Relaxed surfaces of TiPt3Cl12K2 (P-1)

Miller indices refer to the conventional cell with roughly a = 6.8 Å, b = 11.8 Å, c = 12.2 Å, alpha = 102.4°, beta = 90.0°, gamma = 90.0°. A slab's termination, or an adsorbate's site, needn't be the most stable one. Unless it was free, the lattice is the bulk crystal's, which may come from another functional.

A (001) slab (24 Cl, 4 K, 6 Pt and 2 Ti atoms), relaxed in r2SCAN with the first 14 atoms held:
36
Lattice="6.8338 0 0 -0.0228 11.7808 0 0 0 24.6094" pbc="T T F"
Cl 0.024 0.135 10.932
Cl 3.439 0.171 10.937
Cl 5.141 3.751 10.894
Cl 1.718 4.321 10.896
Cl 0.002 8.034 10.89
Cl 3.418 8 10.897
Cl 5.081 1.204 14.049
Cl 1.771 1.345 14.024
Cl 3.543 4.133 14.124
Cl 1.63 7.05 14.06
Cl 5.158 7.218 14.059
Cl 0.124 9.996 14.077
K 3.444 10.028 14.18
K 0.023 4.148 14.269
Cl 0.023 0.044 7.825
Cl 3.44 0.065 7.823
Cl 5.133 3.787 7.819
Cl 1.726 4.333 7.822
Cl 0.001 8.002 7.781
Cl 3.419 7.98 7.78
Pt 1.709 8.03 9.338
Pt 5.128 8.021 9.339
Pt 1.731 0.086 9.381
Pt 5.149 0.077 9.382
Pt 0.012 4.048 9.354
Pt 3.43 4.05 9.361
Ti 3.452 2.189 15.432
Ti 0.026 8.082 15.434
K 0.048 0.239 16.558
K 3.44 6.132 16.597
Cl 3.356 0.254 16.742
Cl 5.137 3.036 16.826
Cl 1.831 3.188 16.805
Cl 6.757 6.167 16.786
Cl 1.728 8.938 16.794
Cl 5.254 9.114 16.792

A (001) slab (24 Cl, 4 K, 6 Pt and 2 Ti atoms), relaxed in r2SCAN with the first 18 atoms held:
36
Lattice="6.8338 0 0 -0.0228 11.7808 0 0 0 30.7737" pbc="T T F"
Cl 5.081 1.204 14.009
Cl 1.771 1.345 13.984
Cl 1.63 7.05 14.02
Cl 5.158 7.218 14.019
Cl 0.124 9.996 14.037
Cl 3.543 4.133 14.085
K 3.444 10.028 14.14
K 0.023 4.148 14.229
Ti 3.453 2.189 15.387
Ti 0.025 8.08 15.387
K 0.049 0.23 16.544
K 3.439 6.131 16.633
Cl 3.363 0.245 16.689
Cl 6.759 6.163 16.736
Cl 5.134 3.033 16.79
Cl 1.825 3.175 16.765
Cl 1.725 8.941 16.754
Cl 5.253 9.109 16.754
Cl 5.784 3.678 7.692
Cl 2.38 4.245 7.69
Cl 3.281 0.491 7.757
Cl 6.678 11.732 7.777
Pt 0.67 3.952 9.222
Pt 4.081 3.972 9.233
Pt 1.571 0.289 9.307
Pt 4.991 0.271 9.306
Cl 6.7 0.033 10.848
Cl 3.284 0.57 10.842
Cl 5.799 3.711 10.774
Cl 2.363 4.292 10.755
Cl 0.071 4.019 19.87
Cl 3.487 3.495 19.995
Pt 1.779 4.119 21.424
Pt 5.196 4.12 21.424
Cl 0.071 4.759 22.849
Cl 3.487 4.212 22.984
